Relaxed point defects in BaTiP2O8 (C2/m)

Each is one defect in a periodic cell, named by the atoms that it adds and removes. Nearby atoms may have rearranged, and its site needn't be the most stable one. Unless it was free, the lattice is the bulk crystal's, which may come from another functional.

Ti in place of one O atom (Ba8O63P16Ti9, charge +6), loosely relaxed in r2SCAN+rVV10:
96
Lattice="-7.582 0 -7.62 -8.793 0 7.7162 -0.6055 10.4054 7.6681" pbc="T T T"
O -7.849 1.344 -6.25
Ba -8.392 0.002 -3.897
O -10.812 0.007 -2.887
O -6.228 1.497 -2.542
O -7.501 3.761 -1.76
P -2.829 0.005 -1.613
P -11.325 -0.001 -1.474
O -3.905 1.157 -1.421
P -6.968 2.407 -1.408
O -7.861 6.524 -1.43
O -12.19 1.235 -1.206
O -8.094 1.421 -1.068
O -9.914 5.078 -0.582
O -1.906 0.002 -0.433
O -5.896 2.507 -0.334
Ti -0.06 0.001 -0.041
Ti -12.312 2.76 0.019
Ti -8.105 5.211 -0.047
Ti -4.028 2.722 0.132
Ti -8.528 0.002 0.182
O -6.162 0.007 0.304
O -2.202 2.62 0.443
O -6.291 5.149 0.449
O -14.496 -0.001 0.456
O -10.512 2.552 0.539
O -10.385 7.785 0.488
P -13.246 0.002 1.197
O -8.418 3.753 1.196
O -8.424 6.524 1.314
O -4.281 1.242 1.4
O -4.377 6.421 1.41
O -8.452 9.062 1.418
P -1.118 2.629 1.536
O -12.565 3.988 1.458
O -4.376 3.958 1.473
O -12.565 6.451 1.517
P -5.165 0 1.575
O -12.639 1.275 1.622
O -8.594 1.301 1.556
P -9.401 2.634 1.59
P -5.313 5.206 1.615
P -9.302 7.776 1.585
P -13.502 5.203 1.659
O -1.655 2.664 2.947
O -9.908 2.827 2.995
O -14.076 5.174 3.045
O -5.885 5.236 3.001
O -9.844 7.742 2.993
Ba -8.558 5.109 3.753
Ba -4.471 2.623 3.867
Ba -12.393 2.814 3.903
Ba -4.203 7.589 3.855
Ba -12.66 7.781 3.913
O -11.237 5.189 4.646
O -3.048 5.212 4.598
O -11.08 0.015 4.719
O -7.028 2.492 4.743
O -15.217 7.911 4.792
O -6.82 8.884 5.086
O -8.115 6.648 5.906
P -3.471 5.195 6.041
P -7.596 2.601 6.131
P -11.66 5.205 6.09
O -8.466 3.88 6.236
P -15.785 7.804 6.181
P -7.569 8 6.235
O -4.494 9.24 6.234
Ti -6.164 10.385 6.191
O -4.423 3.982 6.266
O -12.613 6.417 6.315
O -4.33 6.455 6.348
O -8.528 1.376 6.384
O -12.516 3.944 6.396
O -12.789 9.162 6.45
O -8.674 9.014 6.57
O -10.519 5.324 7.085
O -6.579 2.654 7.278
O -14.766 7.752 7.326
O -6.492 7.923 7.309
O -10.844 10.401 7.293
Ti -8.712 5.188 7.622
Ti -12.916 7.644 7.683
Ti -4.624 7.681 7.795
O -6.894 5.261 8.111
O -11.114 7.849 8.201
O -9.022 6.645 8.864
O -9.028 3.878 8.982
O -4.888 9.164 9.059
O -9.189 9.097 9.212
P -10.004 7.769 9.253
O -13.235 9.135 9.282
O -6.499 10.402 10.537
O -10.511 7.582 10.659
Ba -9.164 5.295 11.422
Ba -8.961 10.401 11.622
O -9.135 9.028 14.054

Ti in place of one O atom (Ba8O63P16Ti9, charge +3, atomic moments summing to 0.9 μB), loosely relaxed in r2SCAN+rVV10:
96
Lattice="-7.582 0 -7.62 -8.793 0 7.7162 -0.6055 10.4054 7.6681" pbc="T T T"
O -7.818 1.389 -6.439
Ba -7.854 5.238 -3.726
O -6.486 2.654 -2.94
P -3.09 0.001 -1.716
P -11.062 0 -1.521
P -7.027 2.637 -1.533
O -3.883 1.259 -1.376
O -12.11 1.173 -1.306
O -7.913 1.375 -1.349
O -7.899 3.899 -1.304
O -7.92 6.75 -1.144
O -1.828 0.001 -0.789
O -10.061 0.001 -0.404
O -5.967 2.615 -0.428
O -10.016 5.231 -0.425
O -14.049 2.303 -0.309
Ti -0.207 0.001 -0.054
Ti -8.131 0.001 0.009
Ti -4.155 2.596 0.054
Ti -8.216 5.224 0.103
Ti -12.157 2.682 0.19
O -6.356 0 0.521
O -2.295 2.569 0.49
O -10.353 2.651 0.513
O -6.349 5.293 0.505
O -10.481 7.836 0.538
O -8.424 9.018 1.23
O -4.439 1.252 1.447
O -8.456 1.353 1.412
O -4.432 3.956 1.417
O -4.368 6.436 1.437
P -13.354 -0.001 1.531
O -12.418 1.261 1.517
O -8.422 3.865 1.469
O -12.556 3.97 1.485
O -12.62 6.451 1.464
O -8.582 6.529 1.533
P -9.305 2.611 1.645
P -1.214 2.577 1.563
P -5.317 5.202 1.619
P -9.4 7.828 1.611
P -5.326 0 1.669
P -13.504 5.204 1.666
O -5.987 10.403 2.746
O -1.698 2.359 2.969
O -9.89 2.59 3.036
O -5.848 5.23 3.024
O -9.885 8.046 3.017
O -14.036 5.176 3.071
Ba -8.827 -0.001 3.713
Ba -4.324 2.658 3.847
Ba -12.664 2.685 3.925
Ba -8.46 5.169 3.942
Ba -12.512 7.749 3.893
Ba -4.477 7.721 3.878
Ba -8.484 10.404 3.859
O -11.46 0.001 4.555
O -3.004 5.174 4.706
O -7.093 7.754 4.728
O -11.16 10.404 4.745
O -6.883 2.87 4.826
O -11.191 5.23 4.753
O -15.07 7.534 4.875
P -3.527 5.211 6.122
P -7.633 7.769 6.136
O -8.113 1.156 6.166
P -7.483 2.609 6.171
P -11.715 5.194 6.169
P -15.669 7.796 6.22
O -4.423 6.447 6.33
O -8.52 9.031 6.321
O -4.488 9.148 6.292
O -4.399 3.94 6.367
O -12.61 3.958 6.378
O -12.586 6.465 6.413
O -8.503 6.506 6.364
O -12.714 9.231 6.363
O -8.527 3.654 6.524
Ti -14.478 10.403 6.745
O -10.621 5.174 7.242
O -6.572 7.791 7.239
O -14.653 8.103 7.359
Ti -4.76 7.811 7.72
Ti -8.821 5.181 7.771
Ti -12.759 7.722 7.856
O -6.954 5.112 8.171
O -10.956 7.753 8.181
O -9.025 6.541 9.136
O -9.062 9.054 9.08
O -5.044 9.154 9.114
O -9.189 3.877 9.201
O -13.023 9.143 9.184
P -9.908 7.794 9.312
O -10.494 7.813 10.704
O -6.516 10.404 10.728
O -8.719 9.249 13.835

Ti in place of one O atom (Ba8O63P16Ti9, charge +1, atomic moments summing to 0.8 μB), loosely relaxed in r2SCAN+rVV10:
96
Lattice="-7.582 0 -7.62 -8.793 0 7.7162 -0.6055 10.4054 7.6681" pbc="T T T"
O -7.791 1.413 -6.283
O -5.375 0.007 -4.874
Ba -7.872 0.004 -3.794
Ba -7.871 5.19 -3.747
O -10.551 0.053 -2.91
O -6.47 2.621 -2.927
P -2.968 0.008 -1.664
P -11.087 0.019 -1.511
P -7.006 2.611 -1.516
O -3.833 1.25 -1.354
O -12.147 1.162 -1.291
O -7.887 1.349 -1.329
O -7.896 3.859 -1.304
O -7.905 6.626 -1.246
O -1.741 0.025 -0.778
O -10.06 0.022 -0.403
O -5.945 2.606 -0.417
O -10.006 5.234 -0.42
Ti -4.108 2.576 0.047
Ti -8.199 5.203 0.093
Ti -8.207 10.39 0.103
Ti -12.222 2.664 0.162
O -10.376 2.639 0.505
O -2.271 2.553 0.534
O -6.343 5.264 0.521
O -10.451 7.851 0.576
O -12.532 1.269 1.45
O -8.481 1.35 1.435
O -4.417 3.945 1.424
O -4.362 6.431 1.439
O -8.394 8.984 1.385
P -13.519 0.011 1.459
O -4.435 1.247 1.465
O -8.441 3.85 1.474
O -12.535 3.994 1.485
O -12.604 6.468 1.468
O -8.557 6.506 1.51
P -9.346 2.609 1.636
P -1.186 2.587 1.612
P -5.292 5.199 1.626
P -13.481 5.215 1.671
P -9.374 7.807 1.66
O -1.706 2.493 3.025
O -9.929 2.588 3.031
O -5.832 5.229 3.031
O -14.012 5.18 3.081
O -9.898 7.913 3.07
Ba -8.825 0.03 3.782
Ba -4.471 7.814 3.847
Ba -12.666 2.597 3.896
Ba -4.347 2.658 3.859
Ba -8.476 5.181 3.932
Ba -12.53 7.725 3.896
O -11.429 0.013 4.571
O -6.957 2.866 4.749
O -2.956 5.232 4.694
O -15.175 7.547 4.732
O -7.083 7.783 4.734
O -11.169 5.194 4.752
P -7.491 2.665 6.141
P -3.495 5.221 6.106
P -15.743 7.756 6.108
P -7.616 7.784 6.147
O -8.054 1.206 6.235
P -11.708 5.185 6.163
O -4.344 3.945 6.31
O -4.395 6.459 6.325
O -8.506 9.038 6.345
O -12.652 9.189 6.338
O -4.421 9.16 6.314
O -8.569 3.718 6.438
O -12.592 3.937 6.374
O -12.589 6.443 6.377
O -8.496 6.527 6.358
Ti -14.577 10.188 6.67
O -6.546 7.795 7.237
O -14.679 7.997 7.214
O -6.464 2.67 7.272
O -10.631 5.184 7.252
Ti -4.71 7.826 7.705
Ti -8.768 10.402 7.713
Ti -8.817 5.184 7.756
Ti -12.8 7.75 7.827
O -6.963 5.168 8.2
O -10.972 7.777 8.173
O -6.977 10.402 8.234
O -9.057 6.551 9.143
O -13.144 9.145 9.106
O -9.086 9.061 9.116
O -5.036 9.153 9.128
O -9.165 3.891 9.175
P -9.947 7.798 9.316
P -5.923 10.401 9.355
O -10.54 7.824 10.705
O -6.488 10.398 10.758
O -8.882 9.137 13.788

Ti in place of one O atom (Ba8O63P16Ti9, charge +5, atomic moments summing to 0.9 μB), loosely relaxed in r2SCAN+rVV10:
96
Lattice="-7.582 0 -7.62 -8.793 0 7.7162 -0.6055 10.4054 7.6681" pbc="T T T"
O -7.853 1.336 -6.253
Ba -8.321 0.013 -3.876
O -10.756 0.028 -2.88
O -6.229 1.723 -2.64
O -7.569 3.816 -1.661
P -2.899 0.01 -1.616
P -6.94 2.456 -1.452
O -3.943 1.161 -1.389
O -7.848 6.523 -1.437
O -12.138 1.206 -1.162
O -8.017 1.405 -1.098
O -9.92 5.097 -0.564
O -1.919 0.001 -0.464
O -5.905 2.535 -0.33
Ti -0.102 0.002 -0.052
Ti -8.094 5.19 -0.063
Ti -12.311 2.761 0.028
Ti -4.052 2.673 0.123
Ti -8.419 0.027 0.206
O -6.284 0.022 0.452
O -2.217 2.603 0.461
O -6.291 5.153 0.462
O -10.391 7.799 0.502
O -10.511 2.554 0.554
P -13.261 0.008 1.166
O -8.435 3.776 1.231
O -8.415 6.535 1.304
O -4.327 1.243 1.432
O -4.378 6.419 1.411
O -8.456 9.072 1.418
P -1.119 2.627 1.534
O -4.375 3.948 1.476
O -12.574 3.995 1.458
O -12.57 6.469 1.502
P -5.222 0.003 1.62
O -12.671 1.281 1.622
O -8.596 1.318 1.567
P -9.41 2.647 1.613
P -5.304 5.192 1.622
P -9.296 7.776 1.585
P -13.5 5.224 1.652
O -1.637 2.67 2.954
O -9.92 2.825 3.017
O -14.081 5.198 3.038
O -5.882 5.23 3.008
O -9.83 7.736 2.999
Ba -8.565 5.139 3.754
Ba -4.457 2.602 3.873
Ba -12.438 2.787 3.923
Ba -4.231 7.606 3.86
Ba -12.65 7.794 3.908
O -3.04 5.215 4.611
O -11.142 0.048 4.711
O -7.029 2.477 4.727
O -11.234 5.174 4.658
O -15.22 7.922 4.78
O -6.769 8.544 4.912
O -8.255 6.643 6.033
P -7.599 2.597 6.114
P -11.668 5.183 6.099
P -3.472 5.204 6.053
P -7.519 7.951 6.144
O -8.446 3.889 6.221
P -15.786 7.808 6.17
O -4.494 9.203 6.225
Ti -6.309 10.321 6.216
P -11.857 10.392 6.209
O -4.41 3.975 6.27
O -12.613 6.405 6.316
O -4.341 6.451 6.35
O -8.543 1.385 6.374
O -12.53 3.932 6.398
O -12.716 9.14 6.436
O -8.44 9.176 6.439
O -10.536 5.292 7.105
O -6.569 2.643 7.252
O -14.753 7.765 7.304
O -6.489 7.925 7.277
O -10.746 10.369 7.275
Ti -8.716 5.204 7.612
Ti -12.91 7.638 7.68
Ti -4.628 7.731 7.774
O -6.899 5.266 8.107
O -15.111 10.404 8.085
O -11.102 7.829 8.202
O -9.041 6.607 8.911
O -9.023 3.865 8.968
O -4.932 9.173 9.062
O -13.232 9.147 9.246
O -9.155 9.065 9.166
P -9.999 7.76 9.259
O -6.455 10.388 10.643
O -10.502 7.627 10.672
Ba -9.171 5.28 11.422
Ba -8.991 10.388 11.62
O -9.146 9.021 14.046

Ti in place of one Ba atom (Ba7O64P16Ti9, charge +2), loosely relaxed in r2SCAN+rVV10:
96
Lattice="-7.582 0 -7.62 -8.793 0 7.7162 -0.6055 10.4054 7.6681" pbc="T T T"
O -8.113 1.227 -5.559
O -4.812 0.018 -4.563
Ti -8.53 1.241 -3.553
O -6.931 2.409 -3.23
O -10.03 0.295 -2.924
P -7.126 2.583 -1.672
P -10.901 0.067 -1.577
O -11.828 1.278 -1.509
O -8.105 1.358 -1.536
O -7.849 3.888 -1.44
O -3.651 1.248 -1.319
O -7.86 6.637 -1.304
O -5.923 2.432 -0.797
O -9.98 5.212 -0.521
O -9.996 0.012 -0.37
Ti -12.21 2.625 0.001
Ti -4.111 2.557 -0.016
Ti -8.202 5.259 0.065
Ti -8.196 10.274 0.22
O -10.365 2.637 0.424
O -6.33 5.235 0.385
O -10.46 7.76 0.578
O -2.292 2.49 0.708
O -14.61 0.074 0.822
O -12.461 1.24 1.316
O -8.379 1.38 1.291
O -4.441 3.945 1.31
O -4.378 6.475 1.304
O -4.489 1.28 1.387
O -12.555 3.905 1.427
O -8.446 3.862 1.399
O -12.613 6.398 1.405
O -8.481 6.53 1.44
P -9.316 2.585 1.537
P -5.287 5.232 1.497
O -8.534 8.99 1.576
P -13.339 0.022 1.677
P -13.461 5.137 1.668
P -9.433 7.742 1.712
P -1.273 2.595 1.794
O -9.887 2.501 2.932
O -5.842 5.224 2.904
O -5.845 0.005 3.011
O -13.946 5.144 3.102
O -10.019 7.588 3.082
O -1.91 2.671 3.281
Ba -4.81 2.723 3.79
Ba -12.647 7.649 3.827
Ba -4.467 7.842 3.819
Ba -8.503 0.029 3.876
Ba -12.408 2.511 3.88
Ba -8.507 5.235 3.902
O -2.969 5.255 4.609
O -7.055 7.574 4.729
O -15.389 7.891 4.681
O -7.293 2.409 4.77
O -11.076 5.073 4.773
P -3.491 5.235 6.022
O -12.279 9.164 6.019
P -7.596 7.776 6.11
P -15.781 7.871 6.14
P -7.677 2.545 6.231
O -4.382 3.986 6.233
P -11.655 5.131 6.162
P -3.41 10.361 6.196
O -12.528 6.402 6.301
O -4.371 6.479 6.265
O -8.434 9.073 6.25
O -4.365 9.157 6.319
O -12.573 3.894 6.352
O -8.465 3.862 6.397
O -8.561 6.577 6.427
O -8.605 1.406 6.68
O -6.451 2.561 7.142
O -14.584 7.905 7.081
O -6.534 7.787 7.214
O -10.649 5.114 7.314
O -2.443 10.33 7.382
Ti -12.795 7.795 7.643
Ti -8.8 5.221 7.726
Ti -4.696 7.782 7.675
Ti -8.745 10.296 7.703
O -10.982 7.79 8.119
O -6.942 10.352 8.149
O -7.011 5.103 8.261
O -13.134 9.174 8.937
O -9.1 6.54 9.142
O -9.07 9.034 9.085
O -4.988 9.153 9.092
O -9.148 3.768 9.295
P -9.991 7.795 9.28
P -5.898 10.379 9.275
O -10.589 7.838 10.658
Ba -9.122 5.428 11.569
O -11.581 10.382 12.544
O -9.052 9.129 14.085

Ti in place of one Ba atom (Ba7O64P16Ti9, charge +1, atomic moments summing to 0.9 μB), loosely relaxed in r2SCAN+rVV10:
96
Lattice="-7.582 0 -7.62 -8.793 0 7.7162 -0.6055 10.4054 7.6681" pbc="T T T"
O -8.104 1.243 -5.733
Ti -8.494 1.173 -3.566
O -6.877 2.413 -3.188
O -10.11 0.263 -2.91
P -7.114 2.566 -1.651
P -10.916 0.062 -1.572
O -11.867 1.263 -1.452
O -8.051 1.339 -1.451
O -3.681 1.239 -1.352
O -7.858 3.873 -1.417
O -7.868 6.624 -1.31
O -5.911 2.479 -0.753
O -9.989 5.208 -0.505
O -10.003 0.005 -0.362
Ti -12.215 2.61 0.014
Ti -4.101 2.568 -0.032
Ti -8.195 5.24 0.054
Ti -8.219 10.326 0.26
O -6.334 5.232 0.407
O -10.376 2.626 0.457
O -2.285 2.535 0.592
O -10.461 7.757 0.566
O -14.607 0.064 0.817
O -4.431 3.947 1.31
O -4.376 6.473 1.308
O -12.479 1.246 1.35
O -4.457 1.28 1.382
O -8.407 1.363 1.35
O -12.554 3.921 1.43
O -8.449 3.855 1.41
O -12.613 6.415 1.422
O -8.482 6.527 1.434
P -5.277 5.23 1.507
P -9.325 2.585 1.57
O -8.546 8.991 1.567
P -13.351 0.015 1.69
P -1.279 2.601 1.715
P -13.462 5.15 1.668
P -9.433 7.737 1.7
O -5.824 5.219 2.919
O -5.815 0.01 3.019
O -9.901 2.534 2.966
O -13.961 5.152 3.098
O -10.026 7.577 3.068
O -5.437 10.403 3.117
O -1.9 2.703 3.155
Ba -4.699 2.707 3.799
Ba -12.651 7.685 3.843
Ba -4.46 7.833 3.821
Ba -8.484 0.023 3.9
Ba -12.459 2.52 3.875
Ba -8.495 5.235 3.899
O -2.977 5.258 4.624
O -11.084 5.094 4.746
O -7.047 7.582 4.737
O -15.389 7.901 4.7
O -7.229 2.405 4.768
P -3.497 5.228 6.038
P -11.66 5.145 6.137
P -7.599 7.773 6.118
O -12.321 9.16 6.076
P -7.654 2.547 6.217
O -4.379 3.973 6.242
P -15.797 7.875 6.158
P -3.423 10.364 6.173
O -12.581 3.912 6.325
O -12.528 6.418 6.29
O -4.387 6.466 6.279
O -8.439 9.063 6.272
O -4.366 9.149 6.308
O -8.445 3.867 6.361
O -8.554 6.572 6.42
O -8.589 1.404 6.64
O -14.602 7.882 7.108
O -6.46 2.571 7.169
O -6.535 7.789 7.222
O -10.643 5.124 7.278
O -2.454 10.345 7.357
Ti -12.8 7.811 7.638
Ti -8.8 5.2 7.725
Ti -4.7 7.788 7.675
Ti -8.753 10.317 7.701
O -10.99 7.787 8.135
O -6.997 5.125 8.246
O -6.944 10.371 8.168
O -13.134 9.174 8.954
O -9.104 6.53 9.14
O -9.07 9.029 9.097
O -4.982 9.159 9.085
O -9.137 3.779 9.2
P -9.987 7.791 9.287
P -5.884 10.393 9.276
O -10.584 7.819 10.669
Ba -9.137 5.36 11.563
O -11.588 10.371 12.522
O -9.061 9.126 14.112

P in place of one O atom (Ba8O63P17Ti8, charge +1), loosely relaxed in r2SCAN+rVV10:
96
Lattice="-7.582 0 -7.62 -8.793 0 7.7162 -0.6055 10.4054 7.6681" pbc="T T T"
O -7.912 1.318 -6.267
O -5.283 0.091 -4.808
Ba -7.843 0.015 -3.78
Ba -7.888 5.149 -3.772
O -10.468 0.012 -2.917
O -6.453 2.623 -2.922
P -3.102 0.007 -1.658
P -10.997 -0.001 -1.508
P -7 2.601 -1.514
O -3.957 1.267 -1.42
O -11.836 1.297 -1.292
O -7.858 1.331 -1.318
O -7.926 3.825 -1.315
O -7.773 6.489 -1.345
O -2.047 0.006 -0.549
O -5.955 2.638 -0.401
O -10.019 5.207 -0.427
P -14.249 0.274 -0.331
Ti -4.119 2.605 0.032
Ti -8.168 5.194 0.048
Ti -12.093 2.624 0.109
O -2.278 2.593 0.487
O -6.345 5.215 0.523
O -10.45 7.824 0.539
O -10.34 2.667 0.559
O -4.382 1.253 1.423
O -12.623 3.922 1.444
O -4.388 3.966 1.415
O -4.418 6.472 1.416
O -8.493 6.559 1.423
O -8.49 9.061 1.438
O -12.357 1.293 1.535
O -8.456 1.347 1.486
O -8.411 3.865 1.486
O -12.551 6.434 1.461
P -13.313 0.07 1.61
P -1.205 2.586 1.574
P -5.287 5.207 1.623
P -9.388 7.797 1.637
P -9.288 2.62 1.702
P -13.464 5.208 1.677
O -1.727 2.583 2.99
O -5.829 5.2 3.033
O -9.919 7.798 3.048
O -9.889 2.641 3.081
O -13.989 5.205 3.092
Ba -4.393 2.595 3.864
Ba -12.59 2.667 3.922
Ba -8.488 5.262 3.903
Ba -12.596 7.818 3.917
Ba -4.41 7.762 3.855
O -7.057 2.455 4.746
O -2.998 5.138 4.701
O -11.182 5.23 4.732
O -7.05 7.778 4.744
O -15.263 7.905 4.794
P -7.725 2.498 6.089
P -11.7 5.199 6.15
P -3.519 5.206 6.116
O -8.828 1.443 6.241
P -15.831 7.837 6.191
P -7.596 7.795 6.152
O -4.385 6.467 6.297
O -8.461 9.061 6.343
O -4.557 9.148 6.255
O -8.283 3.884 6.371
O -12.584 3.951 6.357
O -4.45 3.971 6.365
O -12.603 6.442 6.388
O -8.51 6.562 6.356
O -12.478 9.144 6.36
O -10.598 5.175 7.209
O -6.654 2.095 7.264
O -6.549 7.767 7.265
O -14.765 7.993 7.302
O -10.574 10.403 7.285
Ti -0.896 10.358 7.648
Ti -8.783 5.218 7.746
Ti -12.861 7.798 7.74
Ti -4.713 7.81 7.698
Ti -8.746 10.392 7.742
O -6.956 5.214 8.217
O -11.047 7.769 8.233
O -6.936 10.397 8.223
O -9.093 3.823 9.085
O -9.103 6.527 9.14
O -9.085 9.026 9.118
O -4.977 9.154 9.09
O -13.114 9.162 9.159
P -9.982 7.788 9.333
P -5.864 10.403 9.313
O -10.53 7.794 10.739
O -6.396 10.395 10.723
Ba -9.129 10.339 11.561
O -11.945 10.402 12.326
O -9.321 8.94 14.012

P in place of one O atom (Ba8O63P17Ti8, charge +3), loosely relaxed in r2SCAN+rVV10:
96
Lattice="-7.582 0 -7.62 -8.793 0 7.7162 -0.6055 10.4054 7.6681" pbc="T T T"
O -7.906 1.335 -6.309
Ba -7.838 0.056 -3.785
O -6.459 2.574 -2.906
O -10.483 0.229 -2.818
P -7.015 2.611 -1.502
O -4.006 1.241 -1.399
O -7.903 1.36 -1.278
O -7.9 3.869 -1.327
O -7.826 6.593 -1.29
O -12.105 1.09 -1.079
P -13.659 0.478 -0.782
O -5.976 2.636 -0.379
O -10.024 5.197 -0.428
O -10.015 0.023 -0.287
Ti -8.096 0.001 0.09
Ti -4.153 2.603 0.056
Ti -8.171 5.223 0.058
Ti -12.054 2.783 0.292
O -2.288 2.593 0.467
O -6.339 5.244 0.519
O -10.487 7.772 0.488
O -10.302 2.662 0.567
P -13.235 0.047 1.428
O -4.374 1.252 1.45
O -4.361 6.425 1.418
O -8.506 6.594 1.424
O -8.638 9.109 1.437
O -8.42 1.352 1.508
O -8.388 3.879 1.489
O -4.426 3.937 1.451
O -12.624 6.486 1.483
O -12.387 1.343 1.576
P -1.217 2.601 1.555
O -12.549 4.015 1.552
P -5.301 5.197 1.631
P -9.463 7.79 1.624
P -9.242 2.626 1.729
P -13.514 5.258 1.702
O -6.135 10.397 2.395
O -1.731 2.566 2.972
O -5.838 5.246 3.038
O -10.013 7.766 3.025
O -9.871 2.647 3.09
O -14.063 5.236 3.1
Ba -4.371 2.619 3.847
Ba -4.418 7.702 3.846
Ba -0.352 5.183 3.859
Ba -8.526 5.298 3.891
Ba -12.665 7.77 3.89
Ba -12.571 2.692 3.988
O -11.337 0.016 4.686
O -7.084 2.382 4.719
O -11.202 5.139 4.72
O -3.033 5.127 4.701
O -7.085 7.822 4.739
O -15.27 7.952 4.84
P -3.777 10.394 6.002
P -7.723 2.483 6.068
P -11.692 5.16 6.145
P -3.529 5.184 6.123
P -7.631 7.813 6.146
O -4.593 9.115 6.208
P -11.562 10.333 6.227
O -8.731 1.349 6.327
O -4.45 6.401 6.321
O -8.521 6.561 6.346
P -15.769 7.866 6.258
O -12.468 9.1 6.314
O -8.3 3.841 6.359
O -12.613 3.949 6.399
O -4.415 3.897 6.38
O -12.556 6.431 6.365
O -8.511 9.076 6.353
O -6.555 2.111 7.19
O -10.579 5.142 7.193
O -2.746 10.369 7.178
O -6.588 7.786 7.265
O -14.664 7.928 7.322
Ti -1.057 10.384 7.642
Ti -8.785 5.221 7.743
Ti -4.755 7.798 7.68
Ti -12.796 7.697 7.773
O -6.924 5.129 8.185
O -10.978 7.729 8.198
O -6.919 10.401 8.23
O -9.105 3.836 9.083
O -9.028 6.53 9.124
O -9.064 9.033 9.123
O -12.969 9.194 9.09
O -4.95 9.159 9.06
P -9.934 7.778 9.322
P -5.84 10.391 9.324
O -10.508 7.755 10.717
O -6.372 10.351 10.733
Ba -9.12 10.311 11.559
O -9.115 9.096 14.161

P in place of one O atom (Ba8O63P17Ti8, charge +5), loosely relaxed in r2SCAN+rVV10:
96
Lattice="-7.582 0 -7.62 -8.793 0 7.7162 -0.6055 10.4054 7.6681" pbc="T T T"
O -5.507 0.356 -4.396
Ba -7.921 5.101 -3.774
O -6.613 2.765 -3.002
O -3.927 1.286 -1.764
P -7.089 2.621 -1.58
O -7.933 1.332 -1.404
O -7.759 6.597 -1.253
P -11.11 0.028 -1.229
O -11.951 1.287 -1.184
O -7.992 3.83 -1.244
O -5.946 2.57 -0.555
O -10.031 5.234 -0.399
Ti -0.47 0.007 -0.334
Ti -4.144 2.558 -0.083
Ti -8.093 0.009 0.019
Ti -8.236 5.17 0.123
O -2.275 2.603 0.247
Ti -12.227 2.701 0.188
O -6.293 0.013 0.441
O -6.344 5.19 0.494
O -10.436 2.609 0.658
O -8.37 9.114 1.131
O -4.257 1.183 1.225
O -0.52 1.193 1.159
O -8.377 1.401 1.38
P -1.275 2.546 1.415
O -4.464 3.771 1.389
O -4.315 6.23 1.413
O -12.497 6.534 1.369
O -8.556 6.613 1.397
P -9.361 7.928 1.434
P -5.206 -0.001 1.516
O -8.5 3.895 1.517
O -12.546 4.072 1.47
P -5.331 5.013 1.595
P -13.44 5.334 1.611
P -9.317 2.582 1.71
O -12.423 1.261 1.829
P -12.982 0.186 2.707
O -1.849 2.482 2.808
O -9.943 8.112 2.811
O -5.702 0.063 2.938
O -5.826 5.077 3.012
O -13.981 5.398 3.019
O -9.803 2.5 3.133
Ba -8.287 0.151 3.814
Ba -12.484 7.841 3.782
Ba -8.702 10.403 3.815
Ba -4.39 2.52 3.871
Ba -12.792 3.125 3.926
Ba -8.448 5.202 3.924
Ba -4.479 7.319 3.894
O -2.993 5.109 4.717
O -7.121 7.701 4.68
O -11.074 5.173 4.757
O -6.9 2.543 4.868
O -14.876 7.773 4.993
O -11.368 10.011 5.056
P -3.877 10.39 5.539
O -4.571 9.13 5.972
O -2.423 10.39 6.008
P -3.509 5.155 6.137
P -7.636 7.795 6.097
P -11.601 5.181 6.16
P -15.716 7.815 6.211
P -7.488 2.594 6.251
O -4.427 6.385 6.305
O -12.442 6.543 6.294
O -8.498 9.069 6.293
O -8.378 1.312 6.404
O -8.404 3.828 6.383
O -4.389 3.902 6.378
O -12.642 4.08 6.39
O -8.544 6.571 6.389
O -12.865 9.328 7.024
O -6.527 7.821 7.161
O -10.627 5.234 7.311
O -6.505 2.535 7.423
O -10.644 10.365 7.477
Ti -4.714 7.825 7.593
O -14.699 8.035 7.583
Ti -8.742 5.193 7.74
Ti -12.595 7.418 7.853
O -2.797 8.004 7.897
P -14.283 9.608 7.894
O -6.915 5.268 8.145
O -11.018 7.863 8.494
O -9.097 3.745 9.034
O -4.954 9.144 8.971
O -8.931 9.038 9.13
O -9.067 6.508 9.185
O -13.593 9.25 9.416
P -9.786 7.826 9.492
O -10.29 7.869 10.907
O -12.547 10.284 11.591
O -8.915 9.128 13.906
